Relaxed structures: amorphous As47S28Se25

A learned potential made each cell by melting and quenching, and DFT then relaxed it at 0 K.

A cell of the glass, with its volume free (As46S28Se25), relaxed in r2SCAN+rVV10:
99
Lattice="13.8435 0 0 0 13.8435 0 0 0 13.8435" pbc="T T T"
As 3.534 7.026 0.013
As 0.088 5.564 0.199
As 6.557 1.402 0.578
As 7.278 3.773 0.597
Se 8.8 9.648 0.982
As 6.383 9.713 0.984
S 3.171 9.012 1.113
As 13.213 9.635 1.179
Se 1.737 4.49 1.411
S 1.071 13.085 1.375
As 1.218 1.623 1.724
As 12.3 6.418 1.83
S 11.922 11.233 2.112
Se 5.554 4.251 2.243
Se 5.957 11.714 2.35
S 9.639 2.564 2.482
S 6.192 8.104 2.571
S 9.23 13.166 2.649
As 7.907 1.17 2.771
As 3.65 1.486 2.756
S 12.228 4.529 2.963
Se 13.414 8.118 3.048
As 13.576 12.513 3.079
As 4.121 8.799 3.185
Se 8.741 5.944 3.553
As 7.972 11.595 3.701
S 3.414 6.735 3.773
Se 0.049 1.709 3.863
S 3.19 13.484 4.009
Se 1.12 10.781 4.099
As 0.309 4.107 4.199
As 6.605 5.096 4.272
As 9.639 3.819 4.449
Se 3.586 2.905 4.71
S 7.58 3.266 5.237
Se 7.154 13.196 5.343
As 2.72 0.861 5.841
Se 10.159 9.254 5.82
Se 11.903 12.047 5.824
S 10.236 1.112 5.876
Se 0.72 7.006 5.934
As 3.134 6.881 6.032
S 6.671 8.312 6.024
As 5.169 12.139 6.12
S 12.954 3.847 6.192
As 0.084 10.792 6.314
Se 3.431 9.227 6.554
As 12.101 0.343 6.936
As 8.73 7.576 6.858
S 4.518 0.182 7.19
S 1.101 12.498 7.474
As 0.174 5.288 7.568
As 8.954 1.315 7.762
As 5.515 8.973 7.85
As 5.866 4.249 7.928
As 10.515 10.114 8.049
S 5.939 11.171 8.081
S 9.269 12.019 8.14
Se 11.956 6.26 8.373
Se 1.176 2.168 8.504
Se 9.791 3.445 8.529
Se 3.605 4.757 8.678
S 8.877 8.694 8.824
As 10.615 13.633 8.931
As 0.451 8.97 9.017
As 2.591 11.512 8.954
S 7.033 5.775 9.172
S 6.39 2.602 9.417
S 2.277 7.699 9.472
As 3.329 2.548 9.558
S 3.21 13.403 10.054
As 8.05 4 10.188
S 12.441 2.66 10.311
As 12.773 7.449 10.286
Se 13.14 12.145 10.34
As 0.473 1.469 10.704
As 1.099 6.211 10.738
As 1.077 10.6 10.765
As 6.101 12.839 11.481
As 10.94 1.663 11.694
As 2.151 3.057 11.698
Se 8.696 6.952 11.707
Se 10.346 11.636 11.835
Se 4.909 7.665 11.925
S 7.32 10.967 11.906
As 2.506 13.226 12.226
Se 7.642 0.746 12.372
As 11.722 5.143 12.394
S 6.028 4.493 12.668
As 12.493 12.252 12.684
S 3.222 1.466 12.89
As 1.244 7.459 12.9
S 12.372 0.638 13.145
As 6.728 6.604 13.124
S 10.568 3.431 13.165
Se 4.49 12.256 13.181
Se 11.747 8.612 13.326
As 8.677 11.763 13.551
As 10.169 6.722 13.686

A cell of the glass, with its volume free (As48S28Se25), relaxed in r2SCAN+rVV10:
101
Lattice="14.0648 0 0 0 14.0648 0 0 0 14.0648" pbc="T T T"
S 6.36 8.167 0.018
As 6.654 13.243 0.036
As 4.825 6.474 0.114
S 3.386 3.834 0.257
S 14.055 5.161 0.595
As 0.941 9.509 0.681
Se 3.357 9.553 0.929
S 6.728 11.244 1.084
Se 10.646 6.968 1.183
S 6.104 2.053 1.294
As 1.499 2.245 1.394
As 1.655 6.332 1.618
S 0.367 11.387 1.841
As 5.363 0.058 1.942
S 9.724 12.785 1.9
As 4.48 3.457 2.14
S 0.352 8.062 2.353
Se 13.786 0.783 2.53
As 8.994 5.034 2.927
As 7.996 11.655 2.896
S 3.05 1.858 2.978
As 2.236 12.018 2.959
As 3.067 9.671 3.335
S 7.803 6.871 3.515
As 11.269 12.48 3.526
Se 11.175 10.07 3.644
Se 1.414 5.114 3.715
Se 6.907 13.639 3.782
S 5.157 10.134 4.095
Se 10.934 5.258 4.346
Se 7.572 3.626 4.376
As 3.608 5.692 4.526
As 13.491 0.819 4.862
As 6.839 5.751 5.246
As 1.176 12.067 5.232
As 4.713 12.053 5.262
S 9.964 13.012 5.335
S 4.238 3.783 5.538
As 1.683 0.387 5.693
Se 13.553 3.086 5.847
As 11.908 9.815 5.921
Se 13.839 6.762 6.142
As 1.538 8.437 6.18
Se 9.931 8.505 6.247
As 9.961 4.32 6.352
S 2.864 11.245 6.514
As 3.604 7.073 6.597
S 6.367 11.781 6.763
As 11.292 12.157 6.944
S 8.302 5.736 7.021
As 3.371 3.42 7.622
Se 0.577 0.12 7.825
As 13.532 2.282 8.088
Se 6.918 2.119 8.202
Se 11.357 5.342 8.176
Se 2.649 5.629 8.274
As 5.336 10.42 8.293
Se 11.377 1.183 8.398
As 10.245 7.609 8.428
S 6.561 8.485 8.365
Se 9.395 11.869 8.431
As 13.605 6.882 8.491
As 5.543 4.079 8.664
Se 1.591 8.678 8.655
S 4.025 0.423 8.922
S 12.223 8.664 8.876
As 0.777 10.977 9.017
S 6.224 11.548 10.011
As 5.778 1.213 10.138
As 10.728 2.652 10.221
As 7.712 8.638 10.313
As 10.547 10.893 10.313
As 2.395 0.176 10.503
As 2.676 11.755 10.53
S 5 3.292 10.726
As 12.418 12.461 10.905
S 7.055 6.589 11.015
As 13.793 10.422 11.205
S 13.271 4.502 11.338
Se 4.036 8.951 11.268
S 9.467 1.161 11.362
As 12.875 2.248 11.55
As 4.149 6.557 11.719
As 6.16 10.027 11.727
Se 11.753 7.173 11.989
Se 1.68 6.916 12.159
S 1.385 11.446 12.374
As 9.477 11.764 12.427
S 9.524 4.398 12.535
As 3.686 0.673 12.661
As 1.075 4.656 12.686
S 4.662 12.715 13.056
As 7.857 6.682 13.216
Se 11.68 12.356 13.213
As 9.558 2.256 13.339
As 11.434 5.34 13.518
Se 9.247 9.632 13.538
Se 11.956 2.034 13.739
S 6.513 4.965 13.828
As 11.473 8.735 13.828
Se 1.629 0.358 13.875

A cell of the glass, with its volume free (As46S28Se25), relaxed in r2SCAN+rVV10:
99
Lattice="13.9545 0 0 0 13.9545 0 0 0 13.9545" pbc="T T T"
As 6.704 13.232 0.081
S 4.334 3.619 0.716
Se 5.282 9.488 0.736
As 13.642 10.434 0.73
S 12.788 1.765 0.789
Se 1.555 7.387 0.942
As 8.152 1.049 1.038
Se 0.649 12.602 1.147
As 0.775 2.842 1.3
S 11.143 12.706 1.298
As 10.239 6.041 1.589
As 1.891 9.676 1.56
Se 8.978 4.024 1.749
As 5.129 12.828 2.005
As 10.227 9.498 2.168
As 12.825 13.934 2.199
Se 8.629 7.683 2.391
S 0.05 4.569 2.517
As 6.368 10.695 2.47
As 9.277 13.276 2.493
As 3.748 4.623 2.684
As 1.664 1.262 3.055
Se 12.18 8.509 3.261
Se 6.043 4.984 3.402
S 5.656 -0.001 3.806
S 10.151 0.835 3.916
Se 1.533 9.546 3.941
As 2.866 11.547 3.92
As 12.643 3.597 4.034
As 3.543 2.536 4.091
S 9.663 10.577 4.148
Se 5.07 10.221 4.476
S 12.695 12.001 4.655
As 0.317 1.903 5.019
As 11.614 9.998 5.1
Se 3.448 6.828 5.213
As 6.637 12.02 5.436
As 5.183 5.107 5.63
Se 13.136 5.314 5.634
Se 2.005 3.461 5.744
S 2.056 12.669 5.714
As 10.089 13.676 5.939
As 0.25 11.404 6.231
S 7.945 0.445 6.371
Se 7.038 6.422 6.394
S 10.375 7.307 6.495
Se 7.902 10.214 6.763
As 11.065 5.171 6.858
S 11.149 1.434 6.978
S 5.219 12.306 7.15
As 3.795 7.583 7.454
S 2.619 9.527 7.619
S 7.714 3.385 7.701
As 4.643 1.663 7.803
S 13.263 8.594 7.991
As 12.97 0.821 8.26
As 6.127 10.527 8.299
Se 13.283 12.393 8.252
As 8.118 1.298 8.505
As 9.886 8.185 8.499
S 4.371 3.803 8.604
Se 2.104 6.391 8.708
S 2.793 0.809 8.791
As 6.604 6.551 8.789
Se 12.11 5.295 9.049
As 1.262 8.591 9.192
S 6.091 0.881 9.403
As 6.474 4.105 9.454
Se 8.869 6.328 9.612
As 12.045 7.61 9.616
S 7.406 11.422 9.939
As 10.296 13 10.231
Se 0.991 3.359 10.42
Se 12.026 0.713 10.507
Se 3.909 11.731 10.654
As 2.935 1.931 10.758
Se 3.772 5.449 11.617
S 5.948 8.764 11.551
Se 11.501 11.387 11.643
As 5.978 11.056 11.663
S 8.761 13.867 11.676
S 0.326 6.551 11.763
As 9.957 9.546 11.859
As 9.403 3.329 11.993
Se 1.718 0.361 12.135
As 1.565 4.722 12.326
Se 0.658 10.14 12.467
As 1.879 8.037 12.578
S 11.179 4.575 12.692
As 3.514 12.88 12.8
S 6.809 5.593 12.935
S 5.131 0.546 12.957
As 9.915 6.439 13.145
As 9.926 1.132 13.18
S 11.315 8.244 13.225
S 8.522 10.498 13.351
As 7.194 8.58 13.473
As 7.607 3.636 13.718
As 4.687 5.688 13.83

A cell of the glass, with its volume free (As48S28Se25), relaxed in r2SCAN+rVV10:
101
Lattice="14.1573 0 0 0 14.1573 0 0 0 14.1573" pbc="T T T"
As 13.909 6.128 0.04
Se 2.821 9.375 0.057
As 6.908 13.486 0.249
As 13.889 2.336 0.308
As 2.933 11.803 0.32
As 12.3 4.268 0.464
As 7.306 2.568 0.582
Se 3.698 2.134 0.71
S 9.212 5.562 0.715
As 1.667 4.826 0.893
As 10.265 10.344 0.925
Se 8.46 0.682 1.527
S 11.472 8.475 1.471
S 7.814 8.24 2.007
Se 5.521 5.148 2.184
Se 5.575 11.015 2.276
As 2.279 6.701 2.365
S 11.402 11.702 2.37
Se 0.027 1.595 2.562
As 5.04 2.828 2.627
As 5.653 8.608 2.661
Se 11.742 4.33 2.757
As 0.419 9.257 3.164
S 2.664 9.808 3.257
As 13.877 3.721 3.664
As 11.119 8.255 3.671
Se 4.962 13.924 3.731
As 8.796 7.338 3.836
As 3.863 5.637 3.932
Se 0.491 6.927 3.931
Se 8.466 11.033 3.928
S 3.304 3.476 4.069
Se 1.863 13.061 4.223
As 10.822 10.747 4.317
As 13.666 12.462 4.483
As 5.246 11.689 4.595
S 5.869 8.664 4.914
S 11.17 1.812 4.957
S 13.81 10.224 5.054
As 2.838 11.036 5.102
As 8.04 9.162 5.355
Se 7.61 0.02 5.93
As 5.33 0.791 5.905
As 12.991 2.804 5.854
As 10.936 14.007 6.033
S 12.107 4.808 6.511
Se 2.071 1.407 6.66
Se 13.119 13.223 6.701
S 8.361 3.255 6.817
As 5.548 5.362 7.14
Se 0.256 7.501 7.295
S 4.704 13.23 7.262
S 1.306 4.404 7.393
As 2.409 13.305 7.448
S 7.552 6.429 7.475
S 11.59 9.683 7.542
Se 4.014 7.099 7.8
As 8.106 1.281 7.909
As 13.578 5.4 8.185
Se 10.352 0.475 8.299
S 0.717 10.619 8.348
Se 6.11 9.959 8.432
As 9.726 8.901 8.529
As 1.547 2.538 8.705
As 8.09 4.557 8.672
As 13.351 8.99 8.863
Se 13.371 2.019 9.092
S 5.846 4.252 9.109
As 5.324 7.961 9.592
Se 10.602 6.949 9.744
S 2.375 13.462 9.707
S 7.033 12.932 9.994
S 9.456 10.523 10.095
As 7.141 10.727 10.448
As 0.98 11.72 10.37
S 13.106 12.81 10.365
Se 3.347 8.837 10.683
As 13.801 0.696 11.091
As 8.92 13.401 11.216
As 2.202 5.274 11.307
Se 3.081 2.984 11.51
As 11.908 9.719 11.479
S 8.377 1.346 11.721
S 11.817 1.396 11.949
Se 14.038 5.251 11.937
S 7.837 4.82 12.062
As 10.822 7.531 12.076
S 14.041 9.228 12.196
Se 8.638 8.369 12.581
As 4.584 9.649 12.589
S 4.258 11.909 12.599
As 6.385 1.22 12.828
S 8.329 12.287 13.142
As 4.575 3.698 13.243
As 11.649 11.396 13.296
As 9.198 3.722 13.504
As 3.269 5.855 13.488
S 0.868 12.428 13.645
As 7.548 6.475 13.654
Se 12.057 0.781 14.052
As 13.849 10.518 14.084

A cell of the glass, with its volume free (As46S28Se25), relaxed in r2SCAN+rVV10:
99
Lattice="13.9583 0 0 0 13.9583 0 0 0 13.9583" pbc="T T T"
As 6.134 6.365 0.154
As 1.957 13.096 0.399
S 13.059 8.447 0.728
As 4.408 1.741 0.875
Se 1.656 6.019 1.107
As 8.323 5.842 1.217
S 2.269 2.296 1.438
As 1.244 8.375 1.499
As 10.073 13.668 1.478
As 11.173 3.906 1.572
S 11.608 11.95 1.559
Se 8.426 9.811 1.733
S 12.894 2.422 1.963
Se 4.976 5.142 1.953
As 2.642 11.625 2.266
As 13.312 13.197 2.309
S 7.705 2.676 2.353
As 9.392 7.739 2.464
S 0.511 11.327 2.977
As 5.123 0.662 3.05
As 7.072 4.777 3.083
As 0.765 5.238 3.179
S 8.843 13.089 3.2
Se 9.648 2.947 3.316
As 2.383 3.174 3.495
Se 5.541 10.437 3.547
Se 3.145 13.456 3.802
Se 12.567 7.272 3.855
As 0.759 8.396 4.048
As 7.887 10.229 4.071
As 12.632 2.274 4.214
Se 4.611 2.579 4.362
S 2.067 6.581 4.433
Se 8.245 7.83 4.567
As 12.664 13.787 4.659
Se 0.981 1.731 4.792
S 11.016 10.967 5.207
As 10.346 13.144 5.275
As 4.906 11.5 5.637
S 10.723 5.288 5.942
S 3.016 10.219 5.888
Se 4.99 6.075 6.118
As 11.608 7.375 6.135
Se 7.242 13.833 6.141
As 0.135 4.69 6.419
As 1.475 11.863 6.356
Se 7.294 3.065 6.707
S 6.469 10.317 6.894
As 2.944 6.47 7.336
As 5.713 1.342 7.383
As 11.605 11.034 7.441
S 12.934 3.117 7.545
S 2.11 4.345 7.484
Se 0.051 10.342 7.507
As 7.847 12.012 7.598
S 11.447 13.2 7.634
As 13.455 6.783 7.689
As 6.146 4.828 7.858
As 11.023 4.24 7.952
Se 8.08 6.233 7.957
Se 2.584 13.235 8.052
S 11.962 5.94 9.118
Se 8.764 9.445 9.209
As 6.965 7.891 9.29
Se 3.232 9.811 9.331
S 3.905 6.421 9.423
As 6.17 12.652 9.414
S 6.425 0.919 9.5
As 3.177 12.112 10.101
Se 12.74 1.195 10.413
S 11.344 11.814 10.605
As 2.07 6.02 10.681
Se 2.074 2.265 10.778
As 9.991 8.056 10.922
S 9.533 0.783 10.956
Se 13.12 8.918 11.057
S 1.12 12.217 11.082
Se 5.08 3.994 11.209
Se 8.241 4.874 11.336
As 4.262 8.839 11.285
S 7.138 12.103 11.374
As 7.767 7.193 11.59
As 11.351 13.741 11.817
As 11.475 3.994 12.07
As 2.903 4.082 12.118
As 0.241 1.709 12.241
S 2.654 7.552 12.28
As 7.895 0.055 12.382
As 11.942 10.547 12.393
S 10.002 9.382 12.743
S 13.6 3.873 12.832
As 13.357 7.22 12.786
Se 4.033 10.642 12.864
As 6.673 4.162 13.048
Se 11.123 6.261 12.993
As 1.651 11.052 12.96
S 10.376 2.837 13.715
S 8.994 12.551 13.717
S 4.011 13.796 13.66

A cell of the glass, with its volume free (As48S28Se25), relaxed in r2SCAN+rVV10:
101
Lattice="14.0608 0 0 0 14.0608 0 0 0 14.0608" pbc="T T T"
As 7.325 6.805 0.007
Se 2.44 7.891 0.184
S 2.759 3.496 0.316
As 10.697 9.431 0.484
As 4.585 10.688 0.633
S 5.161 6.332 0.698
Se 6.27 12.427 1.043
As 6.294 3.722 1.083
Se 13.338 3.985 1.221
Se 11.822 7.373 1.18
As 5.145 0.431 1.342
As 8.365 5.088 1.535
As 1.519 4.799 1.68
Se 7.239 1.553 1.771
S 1.201 0.983 1.862
S 9 9.735 1.933
Se 11.504 1.001 2.023
As 7.202 8.363 1.964
S 0.47 9.389 2.228
As 12.868 13.12 2.5
S 2.377 12.055 2.805
As 0.493 2.883 2.925
As 12.66 8.477 3.141
S 11.038 11.999 3.301
As 9.824 13.916 3.404
As 5.791 3.967 3.506
Se 7.772 6.493 3.45
S 4.129 5.55 3.831
As 1.754 14.003 3.848
Se 4.071 2.273 3.897
As 1.261 10.522 4.061
As 13.621 6.407 4.219
S 11.494 5.763 4.609
Se 3.106 9.064 4.591
S 13.735 13.544 4.582
As 11.652 3.503 4.831
As 7.315 12.353 4.949
S 6.95 10.078 4.964
S 9.398 3.59 5.058
As 3.077 4.083 5.195
S 7.248 1.387 5.262
S 10.591 0.359 5.508
S 5.144 12.889 5.505
Se 10.039 8.825 6.002
S 13.947 7.706 6.071
As 6.274 5.103 6.308
As 5.335 0.884 6.472
As 9.109 1.813 6.467
Se 5.735 7.44 6.625
As 3.82 10.13 6.673
As 8.028 9.757 6.94
Se 1.888 11.561 6.947
S 12.394 3.349 6.989
S 4.378 4.154 7.104
As 8.498 12.242 7.155
As 2.105 0.886 7.528
As 11.739 5.364 7.804
As 0.077 6.193 7.762
As 11.467 8.991 7.924
Se 11.962 11.381 8.005
Se 7.746 4.539 8.148
As 13.788 0.398 8.235
S 3.122 8.777 8.437
As 6.396 12.043 8.403
Se 6.07 0.345 8.738
As 4.728 7.256 8.802
As 2.843 12.883 8.765
S 2.199 2.515 9.1
Se 13.806 7.87 9.461
S 9.944 8.837 9.617
As 6.437 3.392 9.807
As 0.583 12.671 9.819
S 11.831 4.642 9.944
S 11.205 0.044 9.972
S 6.392 8.259 10.041
As 10.732 11.863 10.031
As 0.213 1.995 10.097
S 7.398 11.491 10.342
Se 8.358 2.149 10.54
As 9.997 5.707 10.756
As 5.567 10.204 10.805
As 1.565 7.221 10.887
As 11.112 7.893 11.372
Se 0.824 0.213 11.633
S 6.678 4.788 11.625
Se 2.387 10.472 11.566
S 12.244 11.227 11.649
Se 4.651 13.148 11.925
Se 0.753 5.231 11.958
As 10.926 0.587 12.156
As 3.034 4.514 12.395
As 8.084 3.322 12.629
As 0.918 8.868 12.667
As 4.085 6.813 12.84
S 9.49 8.551 12.836
Se 10.165 4.622 12.874
Se 9.365 13.043 13.048
Se 4.546 1.109 13.06
Se 6.087 9.655 13.14
As 2.963 12.077 13.28
As 11.714 12.618 13.33
